Relaxed structures: Fm-3m Co(111) on Fd-3m LaNi2(111)

4 cells of Co(111) on 1 of LaNi2(111), with [01-1] along [10-1]; the film is strained by +3.9% and +3.9% in the plane and −4.3% along its normal. The learned potential PET-MAD placed the film on the substrate, for up to three pairs of terminations. DFT then relaxed up to 6 Å on each side of the interface, with the rest of the substrate held and the rest of the film rigid, and the same atoms of each slab alone.

The interface (Co24La6Ni12), relaxed in r2SCAN+rVV10:
42
Lattice="5.1454 0 0 -2.5727 4.4561 0 0 0 38.4" pbc="T T F"
La 0.014 0.01 7.491
Ni -1.26 2.237 9.016
Ni 1.276 2.239 9.016
Ni 0.013 4.435 9.018
La -2.566 4.451 10.6
Ni 0.005 2.968 11.109
La 2.575 1.481 11.614
Ni 0 1.485 13.177
Ni -1.286 3.713 13.177
Ni 1.286 3.713 13.177
La 2.572 1.487 14.765
Ni 5.141 0.004 15.214
La -0.009 2.977 15.799
Ni 1.252 0.741 17.277
Ni 3.874 0.736 17.277
Ni 2.559 3.004 17.277
La -0.022 2.988 18.951
Ni 2.555 1.5 19.222
Co 5.122 0.02 21.213
Co 2.555 0.07 21.291
Co 1.31 2.221 21.291
Co 3.794 2.218 21.291
Co 1.253 0.753 23.205
Co 3.854 0.752 23.204
Co -0.02 2.989 23.192
Co 2.552 3.004 23.205
Co -0.021 1.506 25.191
Co 2.552 1.504 25.184
Co -1.308 3.732 25.193
Co 1.264 3.731 25.191
Co 2.549 0.02 27.174
Co 5.122 0.02 27.174
Co 1.263 2.248 27.174
Co 3.835 2.248 27.174
Co 1.263 0.763 29.109
Co 3.836 0.763 29.109
Co -0.024 2.991 29.109
Co 2.549 2.991 29.109
Co -0.024 1.506 31.045
Co 2.549 1.506 31.045
Co -1.31 3.734 31.045
Co 1.263 3.734 31.045

The strained slab of Fm-3m Co(111) alone (Co24), relaxed in r2SCAN+rVV10:
24
Lattice="5.1454 0 0 -2.5727 4.4561 0 0 0 23.04" pbc="T T F"
Co 2.558 0.017 6.637
Co 5.13 0.017 6.637
Co 1.271 2.245 6.637
Co 3.844 2.245 6.637
Co 1.274 0.758 8.517
Co 3.846 0.758 8.517
Co -0.013 2.986 8.517
Co 2.56 2.986 8.517
Co -0.019 1.505 10.518
Co 2.554 1.505 10.518
Co -1.305 3.733 10.518
Co 1.268 3.733 10.518
Co 2.551 0.021 12.488
Co 5.124 0.021 12.488
Co 1.264 2.249 12.488
Co 3.837 2.249 12.488
Co 1.264 0.764 14.423
Co 3.837 0.764 14.423
Co -0.022 2.992 14.423
Co 2.551 2.992 14.423
Co -0.022 1.506 16.359
Co 2.551 1.506 16.359
Co -1.308 3.734 16.359
Co 1.264 3.734 16.359

The interface (Co24La6Ni12), relaxed in r2SCAN+rVV10:
42
Lattice="5.1454 0 0 -2.5727 4.4561 0 0 0 38.4" pbc="T T F"
La 2.577 1.48 7.26
Ni 0.01 2.978 7.338
Ni 0.005 1.422 9.094
Ni -1.337 3.738 9.096
Ni 1.344 3.739 9.099
La 2.579 1.477 10.553
Ni -2.568 4.452 11.186
La 0.004 2.964 11.637
Ni 1.286 0.743 13.218
Ni 3.859 0.743 13.218
Ni 2.573 2.971 13.218
La 0.003 2.97 14.759
Ni 2.581 1.482 15.275
La 0 0.001 15.892
Ni -1.258 2.203 17.299
Ni 1.327 2.208 17.305
Ni 0.04 4.448 17.299
La -2.425 4.382 19.127
Co -1.146 2.155 21.457
Co 1.419 2.158 21.461
Co 0.139 4.381 21.457
Co -2.436 4.383 21.57
Co 1.438 0.679 23.407
Co 3.978 0.68 23.408
Co 0.135 2.899 23.384
Co 2.709 2.88 23.407
Co 0.133 1.416 25.393
Co 2.706 1.415 25.403
Co -1.151 3.642 25.393
Co 1.419 3.642 25.394
Co -1.16 2.162 27.379
Co 1.413 2.162 27.379
Co -2.446 4.389 27.379
Co 0.126 4.389 27.379
Co 1.413 0.676 29.315
Co 3.985 0.676 29.315
Co 0.126 2.904 29.315
Co 2.699 2.904 29.315
Co 0.126 1.419 31.251
Co 2.699 1.419 31.251
Co -1.16 3.647 31.251
Co 1.413 3.647 31.251
